Relaxed structures: P63mc ZnO(10-10) on P-3m1 CaO2H2(0001)

2 cells of ZnO(10-10) on 3 of CaO2H2(0001), with [1-213] along [1-100]; the film is strained by +3.0% and −4.3% in the plane and +0.9% along its normal. The learned potential PET-MAD placed the film on the substrate, for up to three pairs of terminations. DFT then relaxed up to 6 Å on each side of the interface, with the rest of the substrate held and the rest of the film rigid, and the same atoms of each slab alone.

The interface (12 Ca, 24 H, 56 O and 32 Zn atoms), relaxed in r2SCAN+rVV10:
124
Lattice="0 6.1879 0 -5.3589 -3.094 0 0 0 53.76" pbc="T T F"
H -5.351 1.021 6.701
H -1.778 1.021 6.701
H -3.564 4.114 6.701
O -5.355 1.023 7.659
O -1.782 1.023 7.659
O -3.569 4.117 7.659
Ca -3.567 -0.009 8.792
Ca -5.354 3.085 8.792
Ca -1.781 3.085 8.792
O -5.354 -1.039 9.942
O -3.567 2.055 9.942
O -1.781 5.149 9.942
H -3.573 2.052 10.903
H 0 2.052 10.903
H -1.786 5.146 10.903
H -3.575 -2.063 11.483
H -1.788 1.031 11.483
H -0.002 4.125 11.483
O -3.573 -2.063 12.445
O -1.786 1.031 12.445
O 0 4.125 12.445
Ca -3.573 0 13.594
Ca 0 0 13.594
Ca -1.786 3.094 13.594
O -1.786 -1.031 14.743
O -3.573 2.063 14.743
O 0 2.063 14.743
H -1.786 -1.031 15.71
H -3.573 2.063 15.71
H 0 2.063 15.71
H -3.573 -2.063 16.207
H -1.786 1.031 16.207
H 0 4.125 16.207
O -3.573 -2.063 17.174
O -1.786 1.031 17.174
O 0 4.125 17.174
Ca -3.573 0 18.323
Ca 0 0 18.323
Ca -1.786 3.094 18.323
O -1.786 -1.031 19.472
O -3.573 2.063 19.472
O 0 2.063 19.472
H -5.298 -1.001 20.433
H -1.827 -1.013 20.434
H -3.566 2.005 20.434
H -1.675 1.149 20.976
H -3.62 4.026 20.975
H -0.05 4.139 21.008
O -3.601 -2.062 21.934
O -1.756 1.089 21.934
O -5.342 1.026 21.969
Ca -3.513 -0.001 22.989
Ca -0.009 0.022 23.114
Ca -1.802 3.118 23.144
O -1.811 -1.02 24.044
O -3.569 2.131 24.287
O -0.067 2.052 24.512
H -4.01 1.483 24.908
H -1.76 -0.859 25.041
H -5.046 -0.336 25.091
O -4.362 0.849 26.339
Zn -0.611 1.167 26.334
O -1.552 -0.472 26.489
Zn -3.377 2.55 26.472
O -4.266 -2.142 27.293
Zn -3.28 -0.431 27.319
O -1.638 2.536 27.293
Zn -0.647 4.246 27.323
O -2.954 0.203 29.165
Zn -1.965 1.898 29.152
Zn -4.647 3.448 29.152
O -0.261 4.837 29.169
Zn -4.641 0.357 30.137
O -0.27 1.744 30.126
O -2.946 3.295 30.129
Zn -1.96 5.005 30.129
O -1.604 -0.569 31.959
O -4.284 0.978 31.959
Zn -0.616 1.141 31.968
Zn -3.295 2.688 31.968
Zn -3.295 -0.406 32.949
Zn -0.616 4.235 32.949
O -4.284 -2.116 32.958
O -1.604 2.525 32.958
O -2.944 0.205 34.784
Zn -1.955 1.915 34.794
Zn -4.635 3.462 34.794
O -0.265 4.846 34.784
Zn -4.635 0.367 35.774
O -0.264 1.751 35.783
O -2.944 3.298 35.783
Zn -1.955 5.008 35.774
O -1.604 -0.569 37.61
O -4.284 0.978 37.61
Zn -0.616 1.141 37.619
Zn -3.295 2.688 37.619
O -4.284 -2.116 38.609
Zn -3.295 -0.406 38.599
O -1.604 2.525 38.609
Zn -0.616 4.235 38.599
O -2.944 0.205 40.435
Zn -1.955 1.915 40.444
Zn -4.635 3.462 40.444
O -0.265 4.846 40.435
Zn -4.635 0.367 41.425
O -0.264 1.751 41.434
O -2.944 3.298 41.434
Zn -1.955 5.008 41.425
O -1.597 -0.551 43.248
O -4.276 0.996 43.248
Zn -0.607 1.161 43.289
Zn -3.286 2.708 43.289
Zn -3.305 -0.417 44.179
Zn -0.625 4.224 44.179
O -4.282 -2.11 44.272
O -1.603 2.531 44.272
O -2.942 0.214 46.057
O -0.263 4.854 46.057
Zn -1.964 1.912 46.199
Zn -4.644 3.459 46.199
Zn -4.74 0.191 46.706
Zn -2.061 4.832 46.706
O -0.28 1.737 47.062
O -2.959 3.284 47.062

The strained slab of P63mc ZnO(10-10) alone (32 O and 32 Zn atoms), relaxed in r2SCAN+rVV10:
64
Lattice="0 6.1879 0 -5.3589 -3.094 0 0 0 34.56" pbc="T T F"
O -1.613 -0.58 6.914
O -4.293 0.967 6.914
Zn -0.715 0.968 7.271
Zn -3.394 2.515 7.271
Zn -3.298 -0.406 7.778
Zn -0.619 4.235 7.778
O -4.277 -2.106 7.92
O -1.597 2.535 7.92
O -2.937 0.212 9.705
O -0.258 4.853 9.705
Zn -1.961 1.906 9.799
Zn -4.64 3.453 9.799
Zn -4.621 0.39 10.688
O -0.252 1.772 10.73
O -2.932 3.319 10.73
Zn -1.942 5.031 10.688
O -1.6 -0.566 12.543
O -4.279 0.981 12.543
Zn -0.611 1.144 12.552
Zn -3.29 2.691 12.552
O -4.279 -2.114 13.542
Zn -3.29 -0.404 13.533
O -1.599 2.527 13.542
Zn -0.611 4.237 13.533
O -2.939 0.207 15.368
Zn -1.951 1.917 15.377
Zn -4.63 3.464 15.377
O -0.26 4.848 15.368
Zn -4.63 0.37 16.358
O -0.26 1.754 16.367
O -2.939 3.3 16.367
Zn -1.95 5.011 16.358
O -1.6 -0.566 18.194
O -4.279 0.981 18.194
Zn -0.611 1.144 18.203
Zn -3.29 2.691 18.203
O -4.279 -2.114 19.193
Zn -3.29 -0.404 19.183
O -1.599 2.527 19.193
Zn -0.611 4.237 19.183
O -2.939 0.207 21.019
Zn -1.951 1.917 21.028
Zn -4.63 3.464 21.028
O -0.26 4.848 21.019
Zn -4.63 0.37 22.009
O -0.26 1.754 22.018
O -2.939 3.3 22.018
Zn -1.95 5.011 22.009
O -1.592 -0.549 23.832
O -4.271 0.998 23.832
Zn -0.602 1.164 23.873
Zn -3.282 2.711 23.873
Zn -3.3 -0.415 24.763
Zn -0.621 4.226 24.763
O -4.277 -2.108 24.856
O -1.598 2.533 24.856
O -2.937 0.216 26.641
O -0.258 4.857 26.641
Zn -1.959 1.914 26.783
Zn -4.639 3.461 26.783
Zn -4.735 0.193 27.289
Zn -2.056 4.834 27.289
O -0.275 1.739 27.646
O -2.954 3.286 27.646
